Relaxed structures from a DFT study of BH2OC(CF3)(CHC(CF3)(O)) adsorbed on Ru(0001)

They can include metastable forms and reference structures, such as a clean host or a free molecule. Learned potentials proposed many of the starting structures, and made any amorphous part.

A slab (BC5F6H3O2Ru100), relaxed in rev-vdW-DF2 with the first 50 atoms held:
117
Lattice="13.5531 0 0 -6.7765 11.7373 0 0 0 25" pbc="T T F"
Ru 0 1.565 6
Ru 2.711 1.565 6
Ru 5.421 1.565 6
Ru 8.132 1.565 6
Ru 10.842 1.565 6
Ru -1.355 3.912 6
Ru 1.355 3.912 6
Ru 4.066 3.912 6
Ru 6.777 3.912 6
Ru 9.487 3.912 6
Ru -2.711 6.26 6
Ru 0 6.26 6
Ru 2.711 6.26 6
Ru 5.421 6.26 6
Ru 8.132 6.26 6
Ru -4.066 8.607 6
Ru -1.355 8.607 6
Ru 1.355 8.607 6
Ru 4.066 8.607 6
Ru 6.776 8.607 6
Ru -5.421 10.955 6
Ru -2.711 10.955 6
Ru 0 10.955 6
Ru 2.711 10.955 6
Ru 5.421 10.955 6
Ru 1.355 0.782 8.138
Ru 4.066 0.782 8.138
Ru 6.777 0.782 8.138
Ru 9.487 0.782 8.138
Ru 12.198 0.782 8.138
Ru 0 3.13 8.138
Ru 2.711 3.13 8.138
Ru 5.421 3.13 8.138
Ru 8.132 3.13 8.138
Ru 10.843 3.13 8.138
Ru -1.355 5.477 8.138
Ru 1.355 5.477 8.138
Ru 4.066 5.477 8.138
Ru 6.777 5.477 8.138
Ru 9.487 5.477 8.138
Ru -2.711 7.825 8.138
Ru 0 7.825 8.138
Ru 2.711 7.825 8.138
Ru 5.421 7.825 8.138
Ru 8.132 7.825 8.138
Ru -4.066 10.172 8.138
Ru -1.355 10.172 8.138
Ru 1.355 10.172 8.138
Ru 4.066 10.172 8.138
Ru 6.777 10.172 8.138
Ru -2.733 6.276 10.249
Ru -0.001 6.263 10.245
Ru 0.005 1.575 10.27
Ru 2.707 1.56 10.274
Ru 5.425 1.571 10.278
Ru 8.133 1.565 10.274
Ru 10.844 1.563 10.285
Ru -1.362 3.9 10.275
Ru 1.362 3.904 10.278
Ru 4.063 3.907 10.282
Ru 6.776 3.91 10.28
Ru 9.481 3.912 10.27
Ru 2.72 6.265 10.275
Ru 5.419 6.259 10.279
Ru 8.126 6.258 10.274
Ru -4.069 8.617 10.286
Ru -1.352 8.605 10.279
Ru 1.352 8.609 10.283
Ru 4.065 8.612 10.28
Ru 6.771 8.608 10.277
Ru -2.707 10.949 10.275
Ru -5.429 10.952 10.274
Ru 0.003 10.952 10.265
Ru 2.708 10.953 10.28
Ru 5.421 10.958 10.278
Ru 4.119 0.756 12.323
Ru 6.798 0.778 12.331
Ru 9.492 0.778 12.341
Ru 12.184 0.79 12.34
Ru 5.454 3.144 12.341
Ru 8.137 3.128 12.341
Ru 10.822 3.106 12.339
Ru -1.454 5.461 12.331
Ru 1.408 5.476 12.328
Ru 4.093 5.495 12.335
Ru 6.774 5.482 12.34
Ru 9.454 5.485 12.329
Ru 5.416 7.823 12.343
Ru 8.126 7.82 12.335
Ru -2.759 7.86 12.331
Ru 2.751 7.85 12.336
Ru -4.068 10.147 12.328
Ru -1.349 10.162 12.328
Ru 1.358 10.183 12.341
Ru 4.071 10.182 12.344
Ru 6.763 10.153 12.334
Ru 1.35 0.776 12.364
Ru -0.008 3.189 12.411
Ru 0.007 7.845 12.412
Ru 2.756 3.104 12.479
B -0.174 6.161 13.862
H -1.463 5.724 14.051
H -0.039 7.435 14.205
O 1.684 0.951 14.346
C 0.603 3.834 14.418
C 2.46 2.023 14.525
C 2.022 3.376 14.534
O 0.776 5.319 14.503
F 4.337 0.588 14.898
H 2.671 4.074 15.074
C 3.685 1.701 15.383
F 4.596 2.699 15.443
F -0.48 2.093 15.637
C -0.257 3.422 15.623
F -1.467 4.038 15.646
F 3.314 1.407 16.643
F 0.36 3.744 16.794

A slab (BC5F6H3O2Ru100), relaxed in rev-vdW-DF2 with the first 50 atoms held:
117
Lattice="13.5531 0 0 -6.7765 11.7373 0 0 0 25" pbc="T T F"
Ru 0 1.565 6
Ru 2.711 1.565 6
Ru 5.421 1.565 6
Ru 8.132 1.565 6
Ru 10.842 1.565 6
Ru -1.355 3.912 6
Ru 1.355 3.912 6
Ru 4.066 3.912 6
Ru 6.777 3.912 6
Ru 9.487 3.912 6
Ru -2.711 6.26 6
Ru 0 6.26 6
Ru 2.711 6.26 6
Ru 5.421 6.26 6
Ru 8.132 6.26 6
Ru -4.066 8.607 6
Ru -1.355 8.607 6
Ru 1.355 8.607 6
Ru 4.066 8.607 6
Ru 6.776 8.607 6
Ru -5.421 10.955 6
Ru -2.711 10.955 6
Ru 0 10.955 6
Ru 2.711 10.955 6
Ru 5.421 10.955 6
Ru 1.355 0.782 8.138
Ru 4.066 0.782 8.138
Ru 6.777 0.782 8.138
Ru 9.487 0.782 8.138
Ru 12.198 0.782 8.138
Ru 0 3.13 8.138
Ru 2.711 3.13 8.138
Ru 5.421 3.13 8.138
Ru 8.132 3.13 8.138
Ru 10.843 3.13 8.138
Ru -1.355 5.477 8.138
Ru 1.355 5.477 8.138
Ru 4.066 5.477 8.138
Ru 6.777 5.477 8.138
Ru 9.487 5.477 8.138
Ru -2.711 7.825 8.138
Ru 0 7.825 8.138
Ru 2.711 7.825 8.138
Ru 5.421 7.825 8.138
Ru 8.132 7.825 8.138
Ru -4.066 10.172 8.138
Ru -1.355 10.172 8.138
Ru 1.355 10.172 8.138
Ru 4.066 10.172 8.138
Ru 6.777 10.172 8.138
Ru -0.014 1.57 10.257
Ru 2.712 1.571 10.284
Ru 5.42 1.563 10.273
Ru 8.138 1.567 10.276
Ru 10.838 1.565 10.279
Ru -1.352 3.915 10.276
Ru 1.355 3.917 10.273
Ru 4.06 3.919 10.275
Ru 6.772 3.915 10.276
Ru 9.485 3.916 10.276
Ru -2.705 6.25 10.273
Ru 0.002 6.264 10.278
Ru 2.71 6.263 10.275
Ru 5.417 6.263 10.278
Ru 8.127 6.253 10.274
Ru -4.069 8.606 10.263
Ru -1.349 8.618 10.28
Ru 1.346 8.613 10.275
Ru 4.069 8.607 10.27
Ru 6.771 8.609 10.279
Ru 0 10.947 10.275
Ru -5.419 10.953 10.251
Ru -2.713 10.954 10.278
Ru 2.709 10.951 10.284
Ru 5.417 10.957 10.269
Ru 6.819 0.802 12.323
Ru 9.507 0.782 12.333
Ru 12.157 0.808 12.327
Ru -0.01 3.141 12.334
Ru 8.139 3.143 12.327
Ru 10.847 3.132 12.337
Ru 2.702 3.176 12.333
Ru 5.425 3.157 12.326
Ru -1.345 5.462 12.335
Ru 1.355 5.484 12.342
Ru 4.07 5.486 12.343
Ru 6.771 5.465 12.337
Ru 9.485 5.458 12.325
Ru -2.675 7.773 12.315
Ru 0.017 7.817 12.343
Ru 2.714 7.827 12.338
Ru 5.403 7.816 12.336
Ru 8.105 7.787 12.331
Ru 1.379 10.153 12.343
Ru 4.049 10.171 12.338
Ru 1.336 0.834 12.369
Ru 4.093 0.815 12.355
Ru -4.042 10.076 12.395
Ru 6.757 10.177 12.399
Ru -1.373 10.197 12.508
B -5.39 11.078 13.938
H 1.147 0.744 14.07
H 6.89 10.415 14.097
O 4.399 0.693 14.346
C -3.714 9.765 14.5
C -2.246 10.012 14.593
C -1.675 11.313 14.554
F 7.073 0.873 14.93
F -3.178 7.459 14.921
F 8.242 7.998 14.919
H -1.649 9.254 15.108
O -4.595 10.757 15.055
C -4.059 8.471 15.226
C -0.442 11.558 15.42
F 0.386 10.493 15.506
F -4.025 8.615 16.561
F 5.972 0.161 16.672

A slab (BC5F6H3O2Ru100), relaxed in rev-vdW-DF2 with the first 50 atoms held:
117
Lattice="13.5531 0 0 -6.7765 11.7373 0 0 0 25" pbc="T T F"
Ru 0 1.565 6
Ru 2.711 1.565 6
Ru 5.421 1.565 6
Ru 8.132 1.565 6
Ru 10.842 1.565 6
Ru -1.355 3.912 6
Ru 1.355 3.912 6
Ru 4.066 3.912 6
Ru 6.777 3.912 6
Ru 9.487 3.912 6
Ru -2.711 6.26 6
Ru 0 6.26 6
Ru 2.711 6.26 6
Ru 5.421 6.26 6
Ru 8.132 6.26 6
Ru -4.066 8.607 6
Ru -1.355 8.607 6
Ru 1.355 8.607 6
Ru 4.066 8.607 6
Ru 6.776 8.607 6
Ru -5.421 10.955 6
Ru -2.711 10.955 6
Ru 0 10.955 6
Ru 2.711 10.955 6
Ru 5.421 10.955 6
Ru 1.355 0.782 8.138
Ru 4.066 0.782 8.138
Ru 6.777 0.782 8.138
Ru 9.487 0.782 8.138
Ru 12.198 0.782 8.138
Ru 0 3.13 8.138
Ru 2.711 3.13 8.138
Ru 5.421 3.13 8.138
Ru 8.132 3.13 8.138
Ru 10.843 3.13 8.138
Ru -1.355 5.477 8.138
Ru 1.355 5.477 8.138
Ru 4.066 5.477 8.138
Ru 6.777 5.477 8.138
Ru 9.487 5.477 8.138
Ru -2.711 7.825 8.138
Ru 0 7.825 8.138
Ru 2.711 7.825 8.138
Ru 5.421 7.825 8.138
Ru 8.132 7.825 8.138
Ru -4.066 10.172 8.138
Ru -1.355 10.172 8.138
Ru 1.355 10.172 8.138
Ru 4.066 10.172 8.138
Ru 6.777 10.172 8.138
Ru 0.007 1.567 10.273
Ru 2.714 1.56 10.278
Ru 5.417 1.564 10.279
Ru 8.126 1.567 10.275
Ru 10.841 1.581 10.261
Ru -1.35 3.893 10.258
Ru 1.354 3.917 10.271
Ru 4.067 3.91 10.274
Ru 6.766 3.913 10.279
Ru 9.485 3.912 10.298
Ru -2.701 6.259 10.252
Ru 0 6.266 10.275
Ru 2.712 6.257 10.276
Ru 5.418 6.259 10.277
Ru 8.12 6.262 10.27
Ru -4.059 8.611 10.281
Ru -1.364 8.612 10.278
Ru 1.359 8.612 10.288
Ru 4.061 8.603 10.279
Ru 6.774 8.613 10.281
Ru 5.417 10.949 10.259
Ru -5.422 10.955 10.268
Ru -2.711 10.957 10.273
Ru -0.004 10.956 10.271
Ru 2.709 10.952 10.267
Ru 1.379 0.771 12.335
Ru 4.068 0.786 12.344
Ru 6.756 0.77 12.332
Ru 0.057 3.123 12.331
Ru 2.703 3.125 12.336
Ru 5.407 3.126 12.339
Ru 8.075 3.136 12.343
Ru 1.375 5.467 12.334
Ru 4.07 5.475 12.339
Ru 6.757 5.481 12.333
Ru 9.476 5.543 12.337
Ru 0.031 7.846 12.333
Ru 2.712 7.822 12.341
Ru 5.42 7.822 12.34
Ru 8.079 7.85 12.323
Ru 4.06 10.115 12.325
Ru -4.069 10.18 12.338
Ru -1.36 10.18 12.334
Ru 1.346 10.168 12.336
Ru 6.783 10.165 12.334
Ru 12.243 0.745 12.384
Ru 9.472 0.758 12.384
Ru -1.292 5.463 12.393
Ru -2.737 7.813 12.372
Ru 10.789 3.19 12.472
B 10.924 1.426 13.928
H 12.043 0.52 14.063
H 9.696 0.624 14.063
O -3.16 6.573 14.092
C -1.989 5.89 14.372
C -1.948 4.445 14.516
C 10.525 3.466 14.6
H -1.012 4.068 14.94
F 8.236 2.892 14.991
F -0.802 7.904 14.978
O 10.979 2.204 15.097
F 8.742 4.997 15.257
C 9.24 3.755 15.383
C -1.112 6.635 15.38
F 0.06 6 15.613
F -1.757 6.756 16.563
F 9.439 3.538 16.698

A slab (BC5F6H3O2Ru100), relaxed in rev-vdW-DF2 with the first 50 atoms held:
117
Lattice="13.5531 0 0 -6.7765 11.7373 0 0 0 25" pbc="T T F"
Ru 0 1.565 6
Ru 2.711 1.565 6
Ru 5.421 1.565 6
Ru 8.132 1.565 6
Ru 10.842 1.565 6
Ru -1.355 3.912 6
Ru 1.355 3.912 6
Ru 4.066 3.912 6
Ru 6.777 3.912 6
Ru 9.487 3.912 6
Ru -2.711 6.26 6
Ru 0 6.26 6
Ru 2.711 6.26 6
Ru 5.421 6.26 6
Ru 8.132 6.26 6
Ru -4.066 8.607 6
Ru -1.355 8.607 6
Ru 1.355 8.607 6
Ru 4.066 8.607 6
Ru 6.776 8.607 6
Ru -5.421 10.955 6
Ru -2.711 10.955 6
Ru 0 10.955 6
Ru 2.711 10.955 6
Ru 5.421 10.955 6
Ru 1.355 0.782 8.138
Ru 4.066 0.782 8.138
Ru 6.777 0.782 8.138
Ru 9.487 0.782 8.138
Ru 12.198 0.782 8.138
Ru 0 3.13 8.138
Ru 2.711 3.13 8.138
Ru 5.421 3.13 8.138
Ru 8.132 3.13 8.138
Ru 10.843 3.13 8.138
Ru -1.355 5.477 8.138
Ru 1.355 5.477 8.138
Ru 4.066 5.477 8.138
Ru 6.777 5.477 8.138
Ru 9.487 5.477 8.138
Ru -2.711 7.825 8.138
Ru 0 7.825 8.138
Ru 2.711 7.825 8.138
Ru 5.421 7.825 8.138
Ru 8.132 7.825 8.138
Ru -4.066 10.172 8.138
Ru -1.355 10.172 8.138
Ru 1.355 10.172 8.138
Ru 4.066 10.172 8.138
Ru 6.777 10.172 8.138
Ru 2.721 6.258 10.245
Ru 5.415 6.258 10.241
Ru -0.004 1.567 10.275
Ru 2.713 1.557 10.282
Ru 5.422 1.565 10.28
Ru 8.134 1.57 10.281
Ru 10.841 1.566 10.276
Ru -1.356 3.914 10.275
Ru 1.349 3.895 10.267
Ru 4.072 3.921 10.277
Ru 6.776 3.909 10.278
Ru 9.483 3.912 10.271
Ru -2.715 6.258 10.28
Ru -0.015 6.264 10.283
Ru 8.133 6.261 10.27
Ru -4.062 8.608 10.284
Ru -1.359 8.609 10.276
Ru 1.355 8.6 10.283
Ru 4.057 8.613 10.267
Ru 6.791 8.61 10.254
Ru -5.423 10.963 10.281
Ru -2.707 10.96 10.281
Ru -0.001 10.956 10.281
Ru 2.71 10.96 10.288
Ru 5.418 10.955 10.272
Ru 1.35 0.777 12.337
Ru 4.079 0.778 12.341
Ru 6.777 0.792 12.343
Ru 9.484 0.793 12.344
Ru 12.195 0.775 12.34
Ru -0.017 3.122 12.33
Ru 2.707 3.092 12.335
Ru 5.43 3.098 12.337
Ru 8.143 3.123 12.341
Ru 10.841 3.135 12.34
Ru 1.307 5.436 12.333
Ru -1.384 5.467 12.337
Ru 9.493 5.476 12.34
Ru -2.721 7.819 12.336
Ru 8.187 7.851 12.329
Ru -4.071 10.178 12.338
Ru -1.373 10.194 12.333
Ru 1.363 10.209 12.339
Ru 4.073 10.202 12.334
Ru 6.792 10.188 12.331
Ru 4.027 5.444 12.431
Ru 6.794 5.468 12.404
Ru 0.005 7.835 12.389
Ru 2.683 7.842 12.406
Ru 5.451 7.885 12.355
B 5.503 6.432 13.926
H 5.862 7.902 13.984
H 6.706 5.704 14.114
C 2.386 6.387 14.181
H 1.464 5.701 14.267
O 0.562 7.931 14.342
C 1.903 7.763 14.436
C 3.617 5.621 14.53
F 2.441 3.532 14.897
O 4.72 6.303 15.09
C 3.413 4.379 15.395
F 3.816 8.877 15.427
F 4.543 3.655 15.501
C 2.486 8.672 15.524
F 1.891 9.892 15.467
F 3.015 4.71 16.641
F 2.239 8.155 16.752
